Relaxed structures from a DFT study of C on In's site at the inversion domain boundary of the type IDB* on (10-10) in InN (P63mc)

They can include metastable forms and reference structures, such as a clean host or a free molecule. Learned potentials proposed many of the starting structures, and made any amorphous part.

A guest at one site (CIn143N144, charge +1), relaxed in r2SCAN:
288
Lattice="10.6427 0 0 0 11.4441 0 0 0 36.9844" pbc="T T T"
In 3.467 0.001 0.935
In 7.176 0.001 0.935
C 0 0.005 0.956
N 3.501 3.525 0.998
N 7.142 3.525 0.998
N 0 3.648 0.969
In 3.515 5.728 0.988
In 7.128 5.728 0.988
In 0 5.785 0.97
N 3.548 9.297 0.963
N 7.095 9.297 0.963
N 0 9.859 0.966
N 1.296 0.52 1.703
N 9.347 0.52 1.703
N 5.322 0.683 1.927
In 1.686 2.774 1.929
In 8.957 2.774 1.929
In 5.322 2.863 1.974
N 5.322 6.405 1.966
N 1.752 6.549 1.961
N 8.892 6.549 1.961
In 5.322 8.582 1.978
In 1.726 8.739 1.95
In 8.918 8.738 1.95
In 1.672 0.001 3.922
In 8.971 0.001 3.922
In 5.322 -0.001 3.984
N 1.761 3.542 3.951
N 8.883 3.542 3.951
N 5.322 3.557 4.012
In 1.767 5.74 3.984
In 5.322 5.728 4.026
In 8.876 5.74 3.984
N 1.755 9.295 4.017
N 5.322 9.276 4.014
N 8.889 9.295 4.017
N 3.488 0.69 4.91
N 7.155 0.69 4.91
N 0 0.73 5.032
In 0 2.894 5.033
In 3.531 2.866 4.997
In 7.113 2.866 4.997
N 0 6.4 5.03
N 3.534 6.416 5.018
N 7.109 6.416 5.018
In 0 8.566 5.048
In 3.538 8.587 5.019
In 7.106 8.587 5.019
In 3.528 0.02 7.024
In 7.116 0.02 7.024
N 3.539 3.566 7.043
N 7.105 3.566 7.043
In 0.001 0.014 7.088
N 0.001 3.577 7.073
In 0.001 5.74 7.105
In 3.543 5.736 7.086
In 7.101 5.736 7.086
N 0.001 9.292 7.078
N 3.544 9.299 7.057
N 7.101 9.299 7.057
N 5.322 0.692 7.998
In 5.322 2.9 8.045
N 1.781 0.692 8.059
N 8.863 0.692 8.059
In 1.777 2.899 8.077
In 8.868 2.898 8.077
N 1.778 6.416 8.082
N 5.322 6.416 8.064
N 8.866 6.416 8.082
In 1.779 8.624 8.087
In 5.322 8.63 8.067
In 8.865 8.624 8.087
In 1.779 0.665 10.235
In 5.323 0.66 10.195
In 8.868 0.665 10.235
N 1.776 2.873 10.23
N 5.324 2.867 10.203
N 8.871 2.873 10.23
In 5.323 6.395 10.237
N 1.777 8.599 10.241
N 5.324 8.602 10.224
N 8.87 8.599 10.241
In 1.777 6.392 10.252
In 8.869 6.392 10.252
In 0.002 3.546 11.234
In 3.556 3.543 11.225
In 7.091 3.543 11.225
N 0.002 5.713 11.246
N 3.555 5.711 11.241
N 7.092 5.711 11.241
In 0.002 9.272 11.24
In 3.554 9.272 11.236
In 7.094 9.272 11.236
N 0.002 11.439 11.234
N 3.56 11.439 11.225
N 7.087 11.439 11.225
In 0.002 0.692 13.297
In 3.554 0.692 13.29
In 7.093 0.692 13.291
N 0.003 2.86 13.288
N 3.553 2.861 13.281
N 7.095 2.861 13.281
In 0.002 6.413 13.306
In 3.552 6.412 13.301
In 7.096 6.412 13.301
N 0.003 8.583 13.293
N 3.552 8.583 13.289
N 7.096 8.583 13.289
In 1.778 3.545 14.318
In 5.324 3.546 14.32
In 8.869 3.545 14.318
N 1.778 5.719 14.32
N 5.324 5.719 14.322
N 8.87 5.719 14.32
In 1.778 9.269 14.322
In 5.324 9.268 14.324
In 8.87 9.269 14.322
N 1.78 11.443 14.312
N 5.324 11.441 14.316
N 8.868 11.443 14.312
In 1.778 0.686 16.373
In 5.324 0.686 16.374
In 8.87 0.686 16.372
N 1.777 2.858 16.369
N 5.324 2.858 16.37
N 8.871 2.858 16.369
In 1.777 6.408 16.377
In 5.324 6.408 16.378
In 8.871 6.408 16.377
N 1.777 8.581 16.372
N 5.324 8.581 16.374
N 8.871 8.581 16.372
In 0.003 3.545 17.401
In 3.55 3.546 17.403
In 7.098 3.546 17.403
N 0.003 5.719 17.404
N 3.55 5.719 17.405
N 7.098 5.719 17.405
In 0.003 9.269 17.404
In 3.55 9.269 17.405
In 7.098 9.269 17.405
N 0.003 11.442 17.401
N 3.55 11.442 17.403
N 7.098 11.442 17.403
In 0.003 0.685 19.457
In 3.55 0.686 19.458
In 7.098 0.686 19.458
N 0.003 2.858 19.454
N 3.55 2.858 19.455
N 7.098 2.858 19.455
In 0.003 6.408 19.458
In 3.55 6.408 19.458
In 7.098 6.408 19.458
N 0.003 8.581 19.457
N 3.55 8.581 19.457
N 7.098 8.581 19.457
N 1.777 -0.001 20.491
N 5.324 -0.001 20.491
N 8.872 -0.001 20.491
In 1.777 3.548 20.484
In 5.324 3.548 20.484
In 8.872 3.548 20.484
N 1.777 5.72 20.489
N 5.324 5.72 20.489
N 8.872 5.72 20.489
In 1.777 9.27 20.486
In 5.324 9.271 20.486
In 8.871 9.271 20.486
In 1.778 0.687 22.544
In 5.324 0.688 22.545
In 8.87 0.687 22.544
N 1.778 2.861 22.54
N 5.324 2.861 22.54
N 8.87 2.861 22.54
In 1.777 6.41 22.541
In 5.324 6.41 22.541
In 8.871 6.41 22.541
N 1.778 8.583 22.542
N 5.324 8.583 22.542
N 8.87 8.583 22.542
N 0.003 0.003 23.576
N 3.551 0.003 23.582
N 7.097 0.003 23.582
In 0.003 3.555 23.557
In 3.551 3.555 23.561
In 7.097 3.555 23.561
N 0.003 5.725 23.571
N 3.551 5.725 23.574
N 7.097 5.725 23.574
In 0.003 9.277 23.56
In 3.551 9.277 23.563
In 7.097 9.277 23.563
In 0.002 0.69 25.632
In 3.552 0.69 25.639
In 7.095 0.69 25.639
N 0.002 2.856 25.616
N 3.552 2.856 25.619
N 7.095 2.856 25.619
In 0.002 6.413 25.626
In 3.552 6.414 25.629
In 7.095 6.414 25.629
N 0.002 8.58 25.619
N 3.553 8.582 25.624
N 7.094 8.582 25.624
N 1.775 0.022 26.643
N 8.872 0.022 26.643
In 1.776 3.531 26.615
In 5.323 3.53 26.624
In 8.871 3.531 26.615
N 1.776 5.739 26.627
N 5.324 5.737 26.635
N 8.871 5.739 26.627
In 1.776 9.257 26.62
In 5.323 9.263 26.631
In 8.871 9.257 26.62
N 5.324 0.028 26.662
In 1.772 0.032 28.802
In 5.322 0.034 28.828
In 8.872 0.032 28.802
N 1.774 3.546 28.786
N 5.322 3.544 28.799
N 8.87 3.546 28.786
In 1.775 5.756 28.783
In 5.322 5.756 28.793
In 8.87 5.756 28.783
N 1.774 9.27 28.79
N 5.322 9.273 28.802
N 8.871 9.27 28.79
N 0.001 0.702 29.832
N 3.535 0.703 29.841
N 7.109 0.703 29.841
In 0.001 2.871 29.775
In 3.543 2.871 29.783
In 7.102 2.871 29.783
N 0.001 6.429 29.795
N 3.545 6.429 29.802
N 7.099 6.429 29.802
In 0.001 8.595 29.776
In 3.544 8.597 29.782
In 7.1 8.597 29.782
N 0 3.553 31.841
In 0.001 5.722 31.835
In 3.541 5.72 31.843
In 7.103 5.72 31.843
N 0 9.276 31.845
In 3.52 0.006 31.893
In 7.124 0.006 31.893
N 3.534 3.548 31.856
N 7.109 3.548 31.856
N 3.536 9.283 31.851
N 7.107 9.283 31.851
In 0.001 11.442 31.879
In 5.322 2.864 32.849
In 5.322 8.592 32.843
N 5.322 0.694 32.875
In 1.759 2.866 32.878
In 8.885 2.866 32.878
N 1.768 6.412 32.875
N 5.322 6.42 32.853
N 8.875 6.412 32.875
In 1.767 8.586 32.865
In 8.877 8.586 32.865
N 1.736 0.69 32.981
N 8.908 0.69 32.981
In 5.322 -0.001 34.909
N 1.724 3.535 34.944
N 8.92 3.535 34.944
N 5.322 3.564 34.903
In 1.739 5.733 34.921
In 5.322 5.729 34.892
In 8.904 5.733 34.921
N 1.779 9.291 34.92
N 5.322 9.272 34.905
N 8.864 9.291 34.92
In 1.742 11.441 35.041
In 8.901 11.441 35.041
N 3.552 0.726 35.919
N 7.091 0.726 35.919
In 3.545 2.89 35.912
In 7.098 2.89 35.912
N 3.539 6.395 35.92
N 7.104 6.395 35.92
N 0 6.544 35.944
In 3.551 8.564 35.91
In 7.092 8.564 35.91
In 0 2.779 36.013
In 0 8.728 35.97
N 0 0.517 36.468
